Relaxed structures: P6/mmm TaB2(0001) on I-42m Cu2ZnSiTe4(103)

8 cells of TaB2(0001) on 1 of Cu2ZnSiTe4(103), with [11-20] along [010]; the film is strained by +0.4% and −3.4% in the plane and +1.5% along its normal. The learned potential PET-MAD placed the film on the substrate, for up to three pairs of terminations. DFT then relaxed up to 6 Å on each side of the interface, with the rest of the substrate held and the rest of the film rigid, and the same atoms of each slab alone.

The interface (64 B, 14 Cu, 7 Si, 32 Ta, 28 Te and 7 Zn atoms), relaxed in r2SCAN+rVV10:
152
Lattice="5.952 0 0 -2.976 10.714 0 0 0 50.4" pbc="T T F"
Te 1.497 1.94 7.656
Te -1.518 8.524 8.241
Si 0.513 0.008 8.716
Te -1.24 4.541 9.192
Cu 3.385 6.648 9.515
Zn 3.067 2.552 9.695
Te 4.45 0.246 10.155
Cu -0.192 8.975 10.402
Te 1.369 6.98 10.935
Si 0.005 4.864 11.348
Te 1.468 2.835 11.832
Cu -0.004 0.776 12.164
Te -1.466 9.479 12.585
Zn 2.976 7.342 13.007
Te -1.44 5.213 13.438
Cu 2.976 3.225 13.83
Te 4.416 1.158 14.168
Si 0 9.822 14.652
Te 1.44 7.773 15.136
Cu 0 5.705 15.475
Te 1.536 3.717 15.866
Zn 0 1.588 16.297
Te -1.44 10.173 16.728
Cu 2.976 8.185 17.12
Te -1.536 6.118 17.459
Si 2.976 4.068 17.942
Te 4.416 2.019 18.426
Cu 0 10.665 18.765
Te 1.536 8.677 19.157
Zn 0 6.548 19.588
Te 1.536 4.419 20.019
Cu 0 2.431 20.41
Te 1.44 0.363 20.749
Si 2.976 9.028 21.233
Te -1.536 6.979 21.717
Cu 2.976 4.911 22.055
Te 4.512 2.923 22.447
Zn 2.976 0.794 22.878
Te 1.536 9.379 23.309
Cu 0 7.391 23.701
Te 1.44 5.323 24.039
Si 0 3.274 24.523
Te 1.427 1.178 24.943
Cu 3.102 9.738 25.276
Te -1.386 7.8 25.867
Zn 2.918 5.879 26.146
Te 4.447 3.688 26.558
Cu 3.087 1.552 26.775
Te 1.814 10.464 27.427
Te 1.074 6.044 28.221
Te 1.803 2.301 28.94
Zn 4.837 1.989 28.967
Cu -1.058 4.506 29.041
Te -1.098 9.415 29.03
Cu 3.543 6.691 29.069
Si 1.719 8.394 29.113
Ta 3.342 3.155 31.111
Ta 1.814 5.865 31.114
Ta 1.828 0.486 31.183
Ta 4.801 0.457 31.248
Ta 0.328 3.144 31.162
Ta -1.119 5.845 31.22
Ta 3.313 8.509 31.181
Ta 0.335 8.543 31.257
B 1.837 4.062 32.727
B 3.318 4.944 32.731
B 0.341 1.393 32.762
B 3.313 1.393 32.756
B 1.834 2.287 32.762
B 4.802 2.273 32.758
B 4.808 4.068 32.757
B 0.358 4.934 32.755
B 0.351 6.728 32.782
B 3.314 6.723 32.765
B -1.15 7.62 32.793
B 1.833 7.598 32.78
B -1.156 9.411 32.812
B 1.833 9.405 32.808
B -2.634 10.3 32.781
B 0.337 10.302 32.789
Ta 4.806 0.494 34.445
Ta 0.346 3.164 34.447
Ta -1.145 5.836 34.446
Ta 1.827 0.488 34.454
Ta 3.319 3.162 34.452
Ta 1.837 5.835 34.468
Ta 0.347 8.515 34.478
Ta 3.314 8.513 34.471
B 0.343 1.374 36.122
B 3.319 1.374 36.122
B 1.831 2.269 36.122
B 4.807 2.269 36.122
B 1.831 4.052 36.122
B 4.807 4.052 36.122
B 0.343 4.947 36.122
B 3.319 4.947 36.122
B 0.343 6.731 36.122
B 3.319 6.731 36.122
B -1.145 7.626 36.122
B 1.831 7.626 36.122
B -1.145 9.409 36.122
B 1.831 9.409 36.122
B -2.633 10.304 36.122
B 0.343 10.304 36.122
Ta 1.831 0.482 37.803
Ta 4.807 0.482 37.803
Ta 0.343 3.16 37.803
Ta 3.319 3.16 37.803
Ta -1.145 5.839 37.803
Ta 1.831 5.839 37.803
Ta 0.343 8.517 37.803
Ta 3.319 8.517 37.803
B 0.342 1.375 39.471
B 3.318 1.375 39.471
B 1.83 2.267 39.471
B 4.806 2.267 39.471
B 1.83 4.053 39.471
B 4.806 4.053 39.471
B 0.342 4.946 39.471
B 3.318 4.946 39.471
B 0.342 6.731 39.471
B 3.318 6.731 39.471
B -1.146 7.624 39.471
B 1.83 7.624 39.471
B -1.146 9.41 39.471
B 1.83 9.41 39.471
B -2.634 10.303 39.471
B 0.342 10.303 39.471
Ta 1.832 0.479 41.139
Ta 4.808 0.479 41.139
Ta 0.344 3.158 41.139
Ta 3.32 3.158 41.139
Ta -1.144 5.836 41.139
Ta 1.832 5.836 41.139
Ta 0.344 8.514 41.139
Ta 3.32 8.514 41.139
B 0.344 1.373 42.793
B 3.32 1.373 42.793
B 1.833 2.264 42.792
B 4.809 2.264 42.792
B 1.832 4.051 42.793
B 4.808 4.051 42.793
B 0.345 4.942 42.792
B 3.321 4.942 42.792
B 0.344 6.73 42.793
B 3.32 6.73 42.793
B -1.143 7.621 42.792
B 1.833 7.621 42.792
B -1.144 9.408 42.793
B 1.832 9.408 42.793
B -2.631 10.299 42.792
B 0.345 10.299 42.792

The slab of I-42m Cu2ZnSiTe4(103) alone (14 Cu, 7 Si, 28 Te and 7 Zn atoms), relaxed in r2SCAN+rVV10:
56
Lattice="5.952 0 0 -2.976 10.714 0 0 0 35.84" pbc="T T F"
Te 1.497 1.94 6.788
Te -1.518 8.524 7.372
Si 0.513 0.008 7.848
Te -1.24 4.541 8.323
Cu 3.385 6.648 8.647
Zn 3.067 2.552 8.826
Te 4.45 0.246 9.286
Cu -0.192 8.975 9.534
Te 1.369 6.98 10.066
Si 0.005 4.864 10.479
Te 1.468 2.835 10.964
Cu -0.004 0.776 11.295
Te -1.466 9.479 11.716
Zn 2.976 7.342 12.138
Te -1.44 5.213 12.569
Cu 2.976 3.225 12.961
Te 4.416 1.158 13.3
Si 0 9.822 13.783
Te 1.44 7.773 14.267
Cu 0 5.705 14.606
Te 1.536 3.717 14.998
Zn 0 1.588 15.429
Te -1.44 10.173 15.86
Cu 2.976 8.185 16.251
Te -1.536 6.118 16.59
Si 2.976 4.068 17.074
Te 4.416 2.019 17.558
Cu 0 10.665 17.896
Te 1.536 8.677 18.288
Zn 0 6.548 18.719
Te 1.536 4.419 19.15
Cu 0 2.431 19.542
Te 1.44 0.363 19.88
Si 2.976 9.028 20.364
Te -1.536 6.979 20.848
Cu 2.976 4.911 21.187
Te 4.512 2.923 21.578
Zn 2.976 0.794 22.009
Te 1.536 9.379 22.44
Cu 0 7.391 22.832
Te 1.44 5.323 23.17
Si 0 3.274 23.654
Te 1.469 1.251 24.148
Cu 2.952 9.929 24.491
Te -1.43 7.937 24.847
Zn 2.92 5.667 25.338
Te 4.476 3.553 25.727
Cu 2.727 1.684 26.346
Te 1.406 10.376 26.451
Si 0.073 8.234 26.966
Cu 0.541 3.794 27.167
Cu 3.651 7.254 27.194
Te 1.418 6.14 27.589
Zn 0.521 0.047 28.021
Te 1.705 2.188 28.617
Te -1.286 8.616 29.054

The strained slab of P6/mmm TaB2(0001) alone (64 B and 32 Ta atoms), relaxed in r2SCAN+rVV10:
96
Lattice="5.952 0 0 -2.976 10.714 0 0 0 25.6" pbc="T T F"
Ta 1.792 0.46 7.035
Ta 4.768 0.46 7.035
Ta 0.304 3.139 7.035
Ta 3.28 3.139 7.035
Ta -1.184 5.817 7.035
Ta 1.792 5.817 7.035
Ta 0.304 8.496 7.035
Ta 3.28 8.496 7.035
B 0.303 1.357 8.566
B 3.279 1.357 8.566
B 1.793 2.242 8.566
B 4.769 2.242 8.566
B 1.791 4.035 8.566
B 4.767 4.035 8.566
B 0.305 4.921 8.566
B 3.281 4.921 8.566
B 0.303 6.714 8.566
B 3.279 6.714 8.566
B -1.184 7.599 8.566
B 1.793 7.599 8.566
B -1.185 9.392 8.566
B 1.791 9.392 8.566
B -2.671 10.278 8.566
B 0.305 10.278 8.566
Ta 1.792 0.46 10.244
Ta 4.768 0.46 10.244
Ta 0.304 3.139 10.244
Ta 3.28 3.139 10.244
Ta -1.184 5.817 10.244
Ta 1.792 5.817 10.244
Ta 0.304 8.496 10.244
Ta 3.28 8.496 10.244
B 0.304 1.352 11.922
B 3.28 1.352 11.922
B 1.792 2.247 11.922
B 4.768 2.247 11.922
B 1.792 4.03 11.922
B 4.768 4.03 11.922
B 0.304 4.925 11.922
B 3.28 4.925 11.922
B 0.304 6.709 11.922
B 3.28 6.709 11.922
B -1.184 7.604 11.922
B 1.792 7.604 11.922
B -1.184 9.387 11.922
B 1.792 9.387 11.922
B -2.672 10.282 11.922
B 0.304 10.282 11.922
Ta 1.792 0.46 13.603
Ta 4.768 0.46 13.603
Ta 0.304 3.139 13.603
Ta 3.28 3.139 13.603
Ta -1.184 5.817 13.603
Ta 1.792 5.817 13.603
Ta 0.304 8.496 13.603
Ta 3.28 8.496 13.603
B 0.303 1.353 15.271
B 3.279 1.353 15.271
B 1.791 2.246 15.271
B 4.767 2.246 15.271
B 1.791 4.031 15.271
B 4.767 4.031 15.271
B 0.303 4.924 15.271
B 3.279 4.924 15.271
B 0.303 6.71 15.271
B 3.279 6.71 15.271
B -1.185 7.603 15.271
B 1.791 7.603 15.271
B -1.185 9.388 15.271
B 1.791 9.388 15.271
B -2.673 10.281 15.271
B 0.303 10.281 15.271
Ta 1.793 0.457 16.939
Ta 4.769 0.457 16.939
Ta 0.305 3.136 16.939
Ta 3.281 3.136 16.939
Ta -1.183 5.814 16.939
Ta 1.793 5.814 16.939
Ta 0.305 8.493 16.939
Ta 3.281 8.493 16.939
B 0.305 1.351 18.593
B 3.281 1.351 18.593
B 1.794 2.242 18.592
B 4.77 2.242 18.592
B 1.793 4.029 18.593
B 4.769 4.029 18.593
B 0.306 4.92 18.592
B 3.282 4.92 18.592
B 0.305 6.708 18.593
B 3.281 6.708 18.593
B -1.182 7.599 18.592
B 1.794 7.599 18.592
B -1.183 9.386 18.593
B 1.793 9.386 18.593
B -2.67 10.277 18.592
B 0.306 10.277 18.592

The interface (64 B, 14 Cu, 7 Si, 32 Ta, 28 Te and 7 Zn atoms), relaxed in r2SCAN+rVV10:
152
Lattice="5.952 0 0 -2.976 10.714 0 0 0 50.4" pbc="T T F"
Te 1.929 10.177 7.455
Te 1.779 5.977 7.892
Cu 3.163 0.983 8.147
Zn 0.616 8.129 8.54
Te 1.34 2.143 9.218
Cu 0.367 4.568 9.3
Si -2.86 10.651 9.648
Te -1.52 8.517 10.09
Cu 2.692 6.523 10.213
Te 4.421 4.61 10.893
Zn 3.01 2.4 11.273
Te 4.522 0.25 11.68
Cu 0.004 8.958 12.082
Te 1.455 6.899 12.439
Si 0 4.862 12.914
Te 1.44 2.813 13.398
Cu 0 0.745 13.737
Te -1.44 9.471 14.129
Zn 2.976 7.342 14.559
Te -1.44 5.213 14.99
Cu 2.976 3.225 15.382
Te 4.416 1.158 15.721
Si 0 9.822 16.205
Te 1.44 7.773 16.689
Cu 0 5.705 17.027
Te 1.536 3.717 17.419
Zn 0 1.588 17.85
Te -1.44 10.173 18.281
Cu 2.976 8.185 18.672
Te -1.536 6.118 19.011
Si 2.976 4.068 19.495
Te 4.416 2.019 19.979
Cu 0 10.665 20.317
Te 1.536 8.677 20.709
Zn 0 6.548 21.14
Te 1.536 4.419 21.571
Cu 0 2.431 21.963
Te 1.44 0.363 22.301
Si 2.976 9.028 22.785
Te -1.536 6.979 23.269
Cu 2.976 4.911 23.608
Te 4.512 2.923 23.999
Zn 2.842 0.918 24.518
Te 1.414 9.431 24.765
Cu 0.109 7.324 25.212
Te 1.59 5.277 25.637
Si -0.238 3.551 26.195
Cu 3.012 9.771 26.639
Te 1.184 1.328 26.666
Zn 3.906 5.002 27.242
Te -1.433 7.794 27.231
Te 1.746 9.719 29.056
Cu 1.575 0.784 29.221
Te 3.4 3.004 29.201
Te 1.438 5.978 29.212
Si -1.161 9.132 29.428
Ta 3.231 5.017 31.334
Ta 1.747 7.711 31.329
Ta -2.712 10.357 31.334
Ta 1.73 2.322 31.422
Ta 4.77 2.338 31.438
Ta 0.233 5 31.43
Ta 0.247 10.357 31.357
Ta -1.243 7.653 31.459
B 4.725 0.531 32.95
B 1.748 0.545 32.967
B 0.266 1.409 32.993
B 3.24 1.428 32.954
B 0.264 3.217 32.997
B 3.235 3.22 32.968
B 1.753 4.113 32.957
B 4.714 4.088 32.984
B -1.246 5.878 32.989
B 1.739 5.893 32.965
B 0.263 6.775 32.969
B 3.213 6.78 32.972
B 0.262 8.585 32.955
B 3.228 8.584 32.962
B -1.231 9.467 32.972
B 1.749 9.472 32.975
Ta -1.23 7.679 34.634
Ta 1.748 7.676 34.65
Ta 1.758 2.322 34.655
Ta 4.715 2.311 34.665
Ta 0.254 4.997 34.662
Ta 3.224 4.994 34.663
Ta -2.718 10.355 34.671
Ta 0.259 10.352 34.654
B 1.746 0.531 36.32
B 4.721 0.531 36.32
B 0.257 1.427 36.32
B 3.234 1.427 36.32
B 0.258 3.21 36.32
B 3.233 3.21 36.32
B 1.745 4.105 36.32
B 4.721 4.105 36.32
B -1.23 5.888 36.32
B 1.746 5.888 36.32
B 0.257 6.784 36.32
B 3.233 6.784 36.32
B 0.257 8.567 36.32
B 3.234 8.567 36.32
B -1.231 9.462 36.32
B 1.745 9.462 36.32
Ta 1.746 2.318 38.001
Ta 4.722 2.318 38.001
Ta 0.258 4.997 38.001
Ta 3.234 4.997 38.001
Ta -1.23 7.675 38.001
Ta 1.746 7.675 38.001
Ta -2.718 10.354 38.001
Ta 0.258 10.354 38.001
B 1.745 0.532 39.669
B 4.721 0.532 39.669
B 0.257 1.425 39.669
B 3.233 1.425 39.669
B 0.257 3.211 39.669
B 3.233 3.211 39.669
B 1.745 4.104 39.669
B 4.721 4.104 39.669
B -1.231 5.889 39.669
B 1.745 5.889 39.669
B 0.257 6.782 39.669
B 3.233 6.782 39.669
B 0.257 8.568 39.669
B 3.233 8.568 39.669
B -1.231 9.461 39.669
B 1.745 9.461 39.669
Ta 1.746 2.315 41.337
Ta 4.722 2.315 41.337
Ta 0.258 4.994 41.337
Ta 3.234 4.994 41.337
Ta -1.23 7.672 41.337
Ta 1.746 7.672 41.337
Ta -2.718 10.351 41.337
Ta 0.258 10.351 41.337
B 1.747 0.53 42.991
B 4.723 0.53 42.991
B 0.26 1.422 42.99
B 3.236 1.422 42.99
B 0.259 3.209 42.991
B 3.235 3.209 42.991
B 1.748 4.1 42.99
B 4.724 4.1 42.99
B -1.229 5.888 42.991
B 1.747 5.888 42.991
B 0.26 6.779 42.99
B 3.236 6.779 42.99
B 0.259 8.566 42.991
B 3.235 8.566 42.991
B -1.228 9.457 42.99
B 1.748 9.457 42.99

The slab of I-42m Cu2ZnSiTe4(103) alone (14 Cu, 7 Si, 28 Te and 7 Zn atoms), relaxed in r2SCAN+rVV10:
56
Lattice="5.952 0 0 -2.976 10.714 0 0 0 35.84" pbc="T T F"
Te 1.929 10.177 6.758
Te 1.779 5.977 7.195
Cu 3.163 0.983 7.45
Zn 0.616 8.129 7.843
Te 1.34 2.143 8.521
Cu 0.367 4.568 8.603
Si -2.86 10.651 8.95
Te -1.52 8.517 9.393
Cu 2.692 6.523 9.516
Te 4.421 4.61 10.196
Zn 3.01 2.4 10.576
Te 4.522 0.25 10.983
Cu 0.004 8.958 11.385
Te 1.455 6.899 11.742
Si 0 4.862 12.217
Te 1.44 2.813 12.701
Cu 0 0.745 13.04
Te -1.44 9.471 13.431
Zn 2.976 7.342 13.862
Te -1.44 5.213 14.293
Cu 2.976 3.225 14.685
Te 4.416 1.158 15.024
Si 0 9.822 15.508
Te 1.44 7.773 15.992
Cu 0 5.705 16.33
Te 1.536 3.717 16.722
Zn 0 1.588 17.153
Te -1.44 10.173 17.584
Cu 2.976 8.185 17.975
Te -1.536 6.118 18.314
Si 2.976 4.068 18.798
Te 4.416 2.019 19.282
Cu 0 10.665 19.621
Te 1.536 8.677 20.012
Zn 0 6.548 20.443
Te 1.536 4.419 20.874
Cu 0 2.431 21.266
Te 1.44 0.363 21.604
Si 2.976 9.028 22.088
Te -1.536 6.979 22.572
Cu 2.976 4.911 22.911
Te 4.512 2.923 23.302
Zn 2.962 0.803 23.737
Te 1.519 9.381 24.167
Cu -0.003 7.374 24.565
Te 1.461 5.314 24.895
Si -0.009 3.288 25.395
Te 1.374 1.178 25.836
Cu 2.808 9.891 26.334
Te -1.504 7.902 26.565
Zn 3.047 5.596 27.028
Cu 3.375 1.51 27.251
Te 4.691 3.621 27.557
Si 0.497 8.135 28.022
Te 1.46 10.335 28.48
Te 1.524 6.239 29.097
